Relaxed structures from a DFT study of these cases:
- an N vacancy with added 2 H near the interface of Si3N4 on Si(001)
- an N vacancy near the interface of Si3N4 on Si(001)

They can include metastable forms and reference structures, such as a clean host or a free molecule. Learned potentials proposed many of the starting structures, and made any amorphous part.

A periodic cell (H20N71Si163, charge -1), relaxed in r2SCAN:
254
Lattice="11.5491 0 0 0 11.5491 0 0.5542 0.4135 28.1478" pbc="T T T"
N 6.838 3.518 0.026
Si 6.548 8.937 0.05
N 11.379 5.009 0.083
N 6.545 10.625 0.127
H 0.085 5.974 0.257
N 4.018 3.916 0.466
N 4.146 0.215 0.577
Si 9.699 0.441 0.802
Si 9.907 4.543 0.983
Si 9.7 8.449 0.984
Si 2.458 3.447 1.145
Si 5.621 3.787 1.216
Si 2.538 11.509 1.242
Si 2.806 7.717 1.33
Si 5.635 11.405 1.415
Si 5.2 7.824 1.553
Si 9.957 2.357 2.218
Si 2.115 5.657 2.345
Si 9.758 6.375 2.381
Si 5.874 5.798 2.511
Si 9.618 10.194 2.489
Si 5.983 1.909 2.578
Si 2.157 9.629 2.581
Si 2.257 1.796 2.705
Si 5.708 9.671 2.933
Si 8.027 2.158 3.724
Si 0.178 6.053 3.704
Si 0.195 2.144 3.786
Si 7.863 6.043 3.776
Si 0.093 9.879 3.769
Si 3.957 5.768 3.891
Si 7.816 9.844 3.959
Si 4.136 1.929 4.054
Si 3.834 9.73 4.225
Si 0.187 4.103 5.108
Si 7.928 4.073 5.12
Si 0.167 7.923 5.146
Si 0.164 0.223 5.191
Si 7.89 0.27 5.226
Si 7.849 7.882 5.246
Si 4.046 3.924 5.304
Si 3.947 7.697 5.325
Si 4 0.123 5.491
Si 9.835 4.055 6.51
Si 9.811 0.184 6.593
Si 2.065 4.031 6.569
Si 6.02 4.032 6.563
Si 2.021 7.847 6.621
Si 5.93 7.841 6.606
Si 9.81 7.86 6.554
Si 2.011 0.206 6.688
Si 6.008 0.193 6.68
Si 9.822 2.151 7.914
Si 9.828 5.942 7.926
Si 9.815 9.779 7.942
Si 5.981 2.149 7.982
Si 2.045 2.154 7.991
Si 2.064 5.932 7.968
Si 5.977 5.933 7.963
Si 2.071 9.774 7.976
Si 5.974 9.769 7.97
Si 4.016 2.157 9.301
Si 7.92 2.152 9.31
Si 7.91 5.942 9.299
Si 11.718 5.936 9.34
Si 4.022 5.962 9.296
Si 4.025 9.79 9.306
Si 7.895 9.763 9.323
Si 11.693 2.155 9.354
Si 11.721 9.761 9.351
Si 4.027 0.193 10.61
Si 7.908 0.197 10.61
Si 11.726 0.186 10.639
Si 4.016 4.072 10.688
Si 7.896 4.062 10.71
Si 11.726 4.066 10.747
Si 7.909 7.834 10.686
Si 11.739 7.833 10.736
Si 4.033 7.865 10.695
Si 5.968 0.224 11.932
Si 2.115 0.22 11.975
Si 5.938 4.07 12.047
Si 5.982 7.836 12.038
Si 9.812 11.692 11.986
Si 2.124 4.09 12.098
Si 9.805 4.073 12.095
Si 9.803 7.828 12.083
Si 2.129 7.863 12.11
Si 6.055 9.841 13.244
Si 5.894 2.115 13.347
Si 9.834 2.073 13.306
Si 2.098 9.872 13.347
Si 2.157 2.124 13.373
Si 9.84 9.783 13.377
Si 5.927 5.945 13.498
Si 9.787 5.959 13.539
Si 2.153 5.963 13.575
Si 4.127 10 14.503
Si 7.876 2.001 14.561
Si 11.761 2.053 14.648
Si 7.907 9.762 14.702
Si 4.025 2.191 14.823
Si 11.745 9.864 14.767
Si 7.822 5.861 14.903
Si 11.73 5.999 14.904
Si 4.091 5.998 15.027
Si 11.68 3.924 16.04
Si 4.132 8.239 15.962
Si 7.947 11.727 16.004
Si 11.788 0.237 16.128
Si 7.867 3.751 16.072
Si 7.778 7.871 16.149
Si 4.073 11.746 16.06
Si 11.84 7.998 16.218
Si 4.059 3.983 16.452
H 9.612 9.784 17.185
Si 9.802 3.187 17.279
Si 9.752 8.29 17.305
Si 9.79 0.711 17.395
Si 2.345 8.603 17.4
Si 6.054 11.686 17.371
Si 1.897 3.741 17.535
Si 5.904 8.525 17.469
Si 2.213 11.689 17.459
Si 6.158 3.24 17.632
H 2.037 2.258 17.9
N 6.077 10.124 18.189
N 2.083 10.103 18.287
N 6.249 1.559 18.443
N 2.743 7.351 18.556
N 5.635 7.357 18.738
H 6.368 6.657 18.815
H 0.433 0.878 18.894
N 9.76 4.027 18.866
H 11.559 7.184 18.943
H 6.823 10.073 18.897
N 6.626 4.326 18.965
N 1.288 4.589 18.998
Si 4.164 6.806 19.412
N 3.992 5.075 19.467
N 11.057 9.898 19.535
Si 1.337 7.297 19.575
Si 9.79 8.666 19.612
Si 9.8 11.126 19.577
Si 8.201 4.054 19.688
Si 11.289 4.194 19.74
Si 1.201 10.122 19.798
N 8.616 9.949 20.079
Si 6.382 1.667 20.206
Si 5.343 4.269 20.199
Si 2.442 4.903 20.298
Si 11.883 1.113 20.363
N 7.782 2.61 20.642
N 11.875 2.788 20.605
N 1.613 8.71 20.567
N 5.069 2.673 20.708
N 10.308 0.584 20.848
N 1.732 6.332 20.884
H 3.961 10.247 20.883
N 1.486 11.466 20.928
N 9.284 7.711 21.002
H 9.696 1.347 21.131
N 8.369 5.034 21.109
H 6.067 8.616 21.076
N 4.15 7.152 21.197
N 10.944 5.026 21.263
N 5.968 0.525 21.499
H 6.488 5.762 21.61
Si 2.575 7.73 21.55
Si 8.298 9.143 21.602
N 5.76 5.061 21.685
Si 9.593 6.113 21.692
N 3.059 4.338 21.827
N 6.571 9.157 21.779
N 3.955 10.368 21.898
Si 11.203 3.463 22.031
Si 8.234 3.588 22.023
Si 4.858 1.755 22.155
Si 4.263 5.679 22.218
Si 5.672 10.539 22.297
Si 2.617 11.431 22.279
N 3.149 1.532 22.388
N 9.73 2.81 22.43
H 11.576 8.717 22.452
Si 2.482 3.065 22.84
H 10.983 11.491 22.82
N 11.297 7.957 23.063
N 2.408 8.068 23.143
N 0.788 2.991 23.192
N 8.935 9.505 23.23
N 9.285 6.383 23.433
N 7.928 3.793 23.746
N 5.419 2.006 23.815
Si 9.804 8.061 23.833
N 10.873 11.477 23.837
N 8.199 0.922 23.863
Si 9.056 2.408 23.935
N 4.199 5.918 23.923
Si 1.093 7.411 23.939
N 2.095 10.81 23.868
N 6.028 10.799 24.009
N 1.34 5.765 24.087
Si 9.206 11.051 24.177
H 4.429 7.902 24.255
Si 6.564 0.857 24.445
N 3.049 3.498 24.382
Si 2.656 9.218 24.36
H 0.571 5.252 24.508
Si 8.371 5.31 24.493
Si 2.803 5.176 24.744
N 4.291 8.79 24.728
Si 11.954 2.713 24.829
Si 0.775 11.505 24.799
N 7.023 6.287 24.896
Si 5.478 5.615 25.022
N 10.248 2.487 25.087
Si 4.443 2.769 25.066
Si 5.546 9.748 25.3
N 1.388 8.394 25.354
N 1.261 1.462 25.542
N 10.08 8.373 25.563
N 5.216 4.112 25.791
N 11.931 4.06 25.89
N 8.785 10.813 25.857
N 9.101 4.87 26.024
N 6.56 0.991 26.191
N 11.871 10.682 26.173
N 3.903 1.706 26.314
Si 10.293 3.706 26.257
N 6.967 8.819 26.293
Si 11.646 9.005 26.281
Si 8.804 9.203 26.36
N 2.793 5.315 26.485
Si 6.747 7.056 26.453
N 4.74 10.559 26.536
N 5.175 6.492 26.577
Si 2.284 1.695 26.941
Si 5.021 0.618 27.004
H 4.031 10.018 27.012
Si 7.988 11.92 27.031
Si 4.42 5.037 27.071
Si 1.396 4.552 27.152
H 10.262 3.25 27.644
Si 8.567 5.069 27.69
N 7.773 6.567 27.698
Si 11.986 11.049 27.845
N 9.026 1.311 27.896
N 2.036 3.162 27.937
H 2.983 8.319 28.046
N 2.024 11.864 28.003
H 7.729 2.963 28.117
H 8.366 7.298 28.08
N 8.829 8.985 28.072
N 11.593 9.216 28.05

A periodic cell (H20N71Si163, net moment 1 μB), relaxed in r2SCAN:
254
Lattice="11.5491 0 0 0 11.5491 0 0.5542 0.4135 28.1478" pbc="T T T"
N 6.844 3.521 0.026
Si 6.552 8.941 0.05
N 11.385 5.013 0.082
N 6.549 10.629 0.127
H 0.087 5.981 0.25
N 4.023 3.92 0.466
N 4.15 0.218 0.577
Si 9.704 0.445 0.799
Si 9.912 4.547 0.982
Si 9.704 8.451 0.983
Si 2.464 3.451 1.144
Si 5.626 3.791 1.214
Si 2.543 11.513 1.243
Si 2.809 7.721 1.328
Si 5.64 11.409 1.415
Si 5.203 7.829 1.552
Si 9.962 2.361 2.216
Si 2.119 5.661 2.342
Si 9.763 6.38 2.38
Si 5.878 5.802 2.509
Si 9.623 10.198 2.486
Si 5.988 1.914 2.577
Si 2.162 9.633 2.58
Si 2.262 1.802 2.706
Si 5.713 9.675 2.933
Si 8.033 2.163 3.722
Si 0.183 6.059 3.701
Si 0.199 2.151 3.785
Si 7.867 6.048 3.773
Si 0.097 9.885 3.766
Si 3.961 5.774 3.889
Si 7.821 9.849 3.957
Si 4.143 1.936 4.054
Si 3.838 9.736 4.223
Si 0.189 4.112 5.106
Si 7.931 4.08 5.116
Si 0.171 7.93 5.141
Si 0.169 0.229 5.187
Si 7.895 0.275 5.222
Si 7.855 7.887 5.242
Si 4.051 3.932 5.303
Si 3.953 7.703 5.321
Si 4.006 0.129 5.489
Si 9.836 4.064 6.509
Si 9.817 0.191 6.59
Si 2.068 4.039 6.564
Si 6.026 4.04 6.561
Si 5.936 7.848 6.602
Si 2.026 7.855 6.615
Si 9.815 7.867 6.55
Si 2.016 0.213 6.684
Si 6.014 0.2 6.676
Si 9.825 2.159 7.909
Si 9.83 5.953 7.925
Si 9.82 9.786 7.938
Si 2.049 2.162 7.985
Si 5.986 2.156 7.977
Si 2.068 5.941 7.961
Si 5.983 5.942 7.961
Si 2.076 9.782 7.97
Si 5.98 9.775 7.965
Si 4.02 2.166 9.293
Si 7.925 2.161 9.306
Si 11.697 2.163 9.347
Si 11.723 5.943 9.334
Si 4.025 5.971 9.289
Si 7.914 5.959 9.303
Si 4.03 9.796 9.298
Si 7.9 9.775 9.318
Si 11.727 9.766 9.345
Si 4.033 0.201 10.598
Si 7.913 0.206 10.606
Si 11.731 0.192 10.629
Si 4.02 4.08 10.68
Si 7.903 4.072 10.703
Si 11.731 4.073 10.739
Si 11.744 7.838 10.731
Si 4.038 7.872 10.69
Si 7.913 7.855 10.693
Si 5.97 0.239 11.922
Si 2.119 0.226 11.961
Si 5.945 4.087 12.034
Si 5.979 7.852 12.044
Si 9.82 11.702 11.98
Si 2.13 4.098 12.089
Si 9.812 4.085 12.086
Si 9.814 7.843 12.088
Si 2.133 7.86 12.104
Si 6.056 9.866 13.246
Si 5.907 2.135 13.328
Si 9.837 2.084 13.291
Si 2.099 9.876 13.33
Si 2.165 2.128 13.357
Si 9.848 9.8 13.382
Si 5.933 5.952 13.494
Si 9.789 5.968 13.534
Si 2.158 5.962 13.574
Si 4.118 9.981 14.499
Si 7.882 2.014 14.552
Si 11.765 2.074 14.63
Si 7.912 9.767 14.701
Si 4.037 2.207 14.802
Si 11.759 9.864 14.766
Si 7.827 5.867 14.899
Si 11.732 6.006 14.897
Si 4.096 5.986 15.026
Si 11.675 3.928 16.037
Si 4.14 8.226 15.962
Si 7.956 11.736 15.989
Si 4.136 11.756 16.02
Si 11.751 0.27 16.122
Si 7.872 3.758 16.067
Si 7.782 7.875 16.145
Si 11.84 7.994 16.218
Si 4.069 3.958 16.474
H 9.621 9.791 17.171
Si 9.801 3.192 17.279
Si 9.754 8.297 17.302
Si 9.775 0.722 17.404
Si 2.351 8.584 17.389
Si 2.223 11.627 17.353
Si 6.085 11.689 17.376
Si 1.903 3.775 17.494
Si 5.912 8.525 17.468
Si 6.174 3.238 17.639
N 6.087 10.127 18.183
H 2.467 1.166 18.343
N 2.106 10.125 18.259
N 6.262 1.558 18.445
N 2.747 7.347 18.546
N 5.638 7.362 18.736
H 6.384 6.68 18.84
H 0.381 0.88 18.909
N 9.767 4.024 18.863
H 11.569 7.165 18.921
H 6.82 10.072 18.904
N 6.637 4.326 18.963
N 1.31 4.53 18.994
Si 4.171 6.804 19.411
N 4.003 5.072 19.455
N 11.068 9.899 19.514
Si 1.341 7.293 19.565
Si 9.794 8.664 19.61
Si 9.807 11.121 19.584
Si 8.21 4.054 19.693
Si 11.293 4.176 19.744
Si 1.209 10.127 19.788
N 8.624 9.947 20.073
Si 6.392 1.667 20.214
Si 5.352 4.269 20.199
Si 2.46 4.891 20.294
Si 11.881 1.107 20.378
N 1.627 8.709 20.541
N 7.791 2.61 20.641
N 11.874 2.778 20.612
N 5.076 2.672 20.703
N 10.309 0.571 20.858
N 1.737 6.322 20.864
H 3.973 10.248 20.879
N 1.499 11.465 20.914
N 9.289 7.709 20.993
N 8.379 5.033 21.109
H 6.072 8.615 21.074
H 9.702 1.329 21.164
N 4.151 7.149 21.19
N 10.954 5.021 21.258
N 5.973 0.524 21.497
Si 2.577 7.726 21.542
H 6.498 5.762 21.611
Si 8.304 9.141 21.605
N 5.766 5.065 21.679
Si 9.603 6.114 21.693
N 3.07 4.335 21.823
N 6.579 9.159 21.773
N 3.962 10.368 21.894
Si 11.208 3.462 22.04
Si 8.243 3.588 22.027
Si 4.864 1.756 22.157
Si 4.271 5.679 22.22
Si 5.679 10.537 22.3
Si 2.627 11.43 22.279
N 3.154 1.533 22.381
N 9.736 2.804 22.431
H 11.579 8.746 22.487
Si 2.489 3.065 22.843
H 10.989 11.483 22.822
N 11.298 7.954 23.053
N 2.405 8.07 23.131
N 0.795 2.99 23.194
N 8.943 9.504 23.227
N 9.293 6.383 23.43
N 7.935 3.793 23.745
N 5.424 2.006 23.813
Si 9.809 8.06 23.836
N 10.879 11.476 23.838
N 8.204 0.922 23.861
Si 9.061 2.407 23.94
N 4.205 5.921 23.921
Si 1.095 7.409 23.935
N 2.098 10.81 23.86
N 6.034 10.798 24.008
N 1.346 5.763 24.079
Si 9.211 11.052 24.179
H 4.432 7.901 24.253
Si 6.57 0.857 24.446
N 3.058 3.5 24.38
Si 2.659 9.217 24.355
H 0.581 5.252 24.51
Si 8.376 5.311 24.495
Si 2.809 5.177 24.744
N 4.294 8.793 24.719
Si 11.961 2.715 24.833
Si 0.782 11.508 24.799
N 7.03 6.291 24.893
Si 5.485 5.618 25.023
N 10.254 2.489 25.088
Si 4.45 2.771 25.068
N 1.391 8.394 25.345
Si 5.549 9.748 25.301
N 1.27 1.463 25.54
N 10.085 8.375 25.562
N 5.222 4.116 25.79
N 11.937 4.063 25.888
N 8.791 10.815 25.857
N 9.107 4.872 26.024
N 6.564 0.993 26.19
N 11.882 10.682 26.173
N 3.909 1.709 26.315
Si 10.299 3.709 26.259
N 6.971 8.823 26.293
Si 11.653 9.005 26.281
Si 8.809 9.205 26.361
N 2.799 5.319 26.483
Si 6.753 7.06 26.453
N 4.741 10.561 26.534
N 5.18 6.496 26.574
Si 2.29 1.698 26.942
Si 5.025 0.619 27.004
H 4.032 10.021 27.011
Si 7.993 11.923 27.031
Si 4.426 5.041 27.07
Si 1.401 4.556 27.152
H 10.27 3.252 27.646
Si 8.572 5.072 27.69
N 7.778 6.57 27.697
Si 11.993 11.05 27.845
N 9.031 1.315 27.894
N 2.041 3.166 27.938
H 2.986 8.324 28.045
N 11.598 9.217 28.049
N 2.029 11.868 28.004
H 7.734 2.966 28.117
H 8.369 7.301 28.082
N 8.833 8.987 28.072

A periodic cell (H20N71Si163, charge +1), relaxed in r2SCAN:
254
Lattice="11.5491 0 0 0 11.5491 0 0.5542 0.4135 28.1478" pbc="T T T"
N 6.844 3.519 0.028
N 11.384 5.012 0.086
Si 6.553 8.941 0.058
N 6.548 10.629 0.13
H 0.086 5.98 0.254
N 4.024 3.92 0.47
N 4.15 0.214 0.581
Si 9.705 0.443 0.803
Si 9.913 4.544 0.987
Si 9.705 8.449 0.987
Si 2.465 3.449 1.15
Si 5.628 3.789 1.218
Si 2.543 11.51 1.247
Si 2.808 7.718 1.33
Si 5.64 11.408 1.419
Si 5.202 7.826 1.555
Si 9.963 2.358 2.219
Si 2.119 5.658 2.344
Si 9.763 6.378 2.383
Si 5.879 5.8 2.51
Si 9.623 10.196 2.489
Si 5.989 1.912 2.58
Si 2.161 9.629 2.582
Si 2.263 1.798 2.71
Si 5.713 9.672 2.936
Si 8.034 2.16 3.723
Si 0.183 6.056 3.702
Si 0.199 2.147 3.787
Si 7.867 6.046 3.774
Si 0.096 9.882 3.767
Si 3.961 5.77 3.889
Si 7.821 9.846 3.958
Si 4.144 1.931 4.056
Si 3.837 9.732 4.225
Si 0.189 4.109 5.105
Si 7.931 4.077 5.114
Si 0.17 7.927 5.141
Si 0.168 0.225 5.189
Si 7.895 0.272 5.222
Si 7.854 7.885 5.241
Si 4.05 3.928 5.302
Si 3.953 7.699 5.321
Si 4.007 0.124 5.492
Si 9.836 4.06 6.506
Si 9.814 7.864 6.549
Si 9.815 0.186 6.59
Si 2.068 4.035 6.561
Si 6.026 4.037 6.558
Si 5.936 7.844 6.6
Si 2.025 7.851 6.613
Si 2.016 0.209 6.684
Si 6.016 0.195 6.677
Si 9.824 2.156 7.906
Si 9.828 5.949 7.921
Si 9.817 9.781 7.938
Si 2.048 2.159 7.981
Si 5.987 2.153 7.974
Si 2.067 5.936 7.957
Si 5.982 5.937 7.957
Si 2.076 9.776 7.968
Si 5.982 9.769 7.966
Si 4.02 2.163 9.287
Si 7.924 2.158 9.303
Si 11.696 2.159 9.341
Si 11.721 5.94 9.328
Si 4.024 5.967 9.282
Si 7.912 5.952 9.298
Si 4.03 9.791 9.294
Si 7.9 9.766 9.324
Si 11.725 9.762 9.341
Si 4.034 0.198 10.59
Si 7.915 0.205 10.602
Si 11.729 0.189 10.622
Si 4.02 4.077 10.671
Si 7.902 4.069 10.701
Si 11.727 4.07 10.731
Si 7.909 7.839 10.697
Si 11.739 7.833 10.724
Si 4.038 7.866 10.684
Si 2.12 0.219 11.949
Si 5.97 0.233 11.914
Si 5.941 4.081 12.03
Si 5.971 7.843 12.047
Si 9.822 11.697 11.975
Si 2.128 4.096 12.076
Si 9.813 4.08 12.084
Si 9.814 7.834 12.087
Si 2.131 7.863 12.09
Si 6.059 9.861 13.239
Si 2.168 2.126 13.339
Si 5.913 2.129 13.319
Si 9.834 2.081 13.288
Si 2.099 9.874 13.322
Si 9.839 9.793 13.372
Si 5.933 5.939 13.501
Si 9.782 5.958 13.539
Si 2.152 5.961 13.555
Si 7.882 2.004 14.549
Si 4.121 9.977 14.485
Si 11.774 2.055 14.613
Si 7.91 9.76 14.698
Si 11.752 9.854 14.744
Si 4.035 2.188 14.784
Si 7.824 5.867 14.91
Si 11.742 6.027 14.891
Si 4.073 6.005 15.015
Si 11.627 3.916 16.015
Si 4.143 8.239 15.966
Si 4.141 11.746 16.014
Si 7.949 11.728 15.986
Si 11.726 0.249 16.099
Si 7.87 3.749 16.061
Si 7.784 7.875 16.151
Si 11.841 8.013 16.227
Si 4.121 3.938 16.458
H 9.619 9.796 17.173
Si 9.781 3.171 17.294
Si 9.752 8.303 17.309
Si 2.204 11.644 17.306
Si 9.766 0.706 17.404
Si 1.903 4.054 17.423
Si 2.358 8.62 17.391
Si 6.086 11.685 17.382
Si 5.917 8.525 17.474
Si 6.2 3.221 17.657
H 2.406 1.292 18.2
N 6.088 10.126 18.189
N 2.115 10.171 18.266
N 6.268 1.553 18.452
N 2.748 7.353 18.527
N 5.635 7.361 18.737
H 0.389 0.893 18.917
N 9.76 4.017 18.866
H 6.395 6.699 18.871
H 11.581 7.147 18.893
H 6.818 10.073 18.915
N 6.637 4.324 18.966
N 1.327 4.458 18.984
N 3.999 5.068 19.443
Si 4.17 6.805 19.412
Si 1.343 7.314 19.549
N 11.07 9.904 19.515
Si 9.79 8.67 19.617
Si 9.807 11.124 19.592
Si 8.204 4.055 19.707
Si 11.269 4.163 19.756
Si 1.209 10.143 19.795
N 8.625 9.954 20.08
Si 6.392 1.664 20.229
Si 5.349 4.266 20.202
Si 2.476 4.882 20.307
Si 11.885 1.113 20.388
N 1.633 8.713 20.527
N 7.79 2.612 20.649
N 11.884 2.788 20.618
N 5.073 2.67 20.705
N 1.73 6.315 20.828
N 10.311 0.585 20.854
H 3.98 10.269 20.877
N 1.501 11.472 20.922
N 9.285 7.712 20.992
N 8.38 5.034 21.115
H 6.077 8.627 21.063
H 9.703 1.336 21.175
N 4.141 7.143 21.185
N 10.952 5.024 21.252
N 5.973 0.523 21.502
Si 2.568 7.722 21.539
H 6.501 5.764 21.608
Si 8.304 9.145 21.615
N 5.764 5.072 21.672
Si 9.6 6.122 21.701
N 3.072 4.336 21.828
N 6.579 9.159 21.774
N 3.963 10.369 21.894
Si 8.245 3.59 22.039
Si 11.213 3.469 22.053
Si 4.866 1.755 22.167
Si 4.275 5.684 22.231
Si 5.679 10.535 22.31
Si 2.631 11.431 22.291
N 3.155 1.535 22.384
N 9.74 2.808 22.434
H 11.577 8.765 22.521
H 10.995 11.477 22.828
Si 2.493 3.063 22.856
N 11.295 7.947 23.05
N 2.398 8.065 23.125
N 0.799 2.991 23.199
N 8.945 9.503 23.23
N 9.294 6.381 23.433
N 5.427 2.007 23.818
N 7.937 3.792 23.75
Si 9.809 8.059 23.845
N 10.882 11.474 23.842
N 8.206 0.922 23.861
Si 9.063 2.404 23.947
N 4.208 5.922 23.926
Si 1.091 7.403 23.939
N 2.098 10.806 23.862
N 6.036 10.797 24.013
N 1.347 5.758 24.078
Si 9.214 11.052 24.187
H 4.435 7.896 24.254
N 3.064 3.502 24.385
Si 2.66 9.211 24.355
Si 6.572 0.855 24.453
H 0.587 5.249 24.524
Si 8.377 5.311 24.505
N 4.295 8.792 24.711
Si 11.963 2.713 24.841
Si 2.81 5.179 24.753
Si 0.784 11.506 24.806
N 7.032 6.292 24.896
Si 5.488 5.62 25.031
N 10.257 2.488 25.092
Si 4.454 2.771 25.077
N 1.39 8.392 25.343
Si 5.549 9.744 25.306
N 1.275 1.462 25.542
N 10.086 8.376 25.566
N 5.224 4.117 25.795
N 11.939 4.063 25.892
N 8.791 10.815 25.861
N 9.109 4.87 26.028
N 6.565 0.991 26.193
N 11.886 10.679 26.177
N 3.911 1.707 26.319
Si 10.302 3.708 26.265
N 6.971 8.823 26.295
Si 11.655 9.003 26.287
Si 8.808 9.205 26.367
N 2.799 5.321 26.488
Si 6.755 7.061 26.46
N 4.737 10.559 26.533
N 5.181 6.497 26.577
Si 2.293 1.697 26.949
Si 5.026 0.615 27.009
H 4.035 10.016 27.02
Si 7.994 11.923 27.037
Si 4.426 5.043 27.077
Si 1.402 4.555 27.159
H 10.273 3.248 27.65
Si 8.573 5.07 27.696
N 7.78 6.569 27.701
N 9.034 1.315 27.897
N 2.043 3.165 27.941
Si 11.994 11.048 27.85
H 2.984 8.321 28.046
N 2.03 11.866 28.008
H 7.736 2.964 28.121
H 8.371 7.3 28.088
N 8.834 8.987 28.076
N 11.599 9.214 28.053
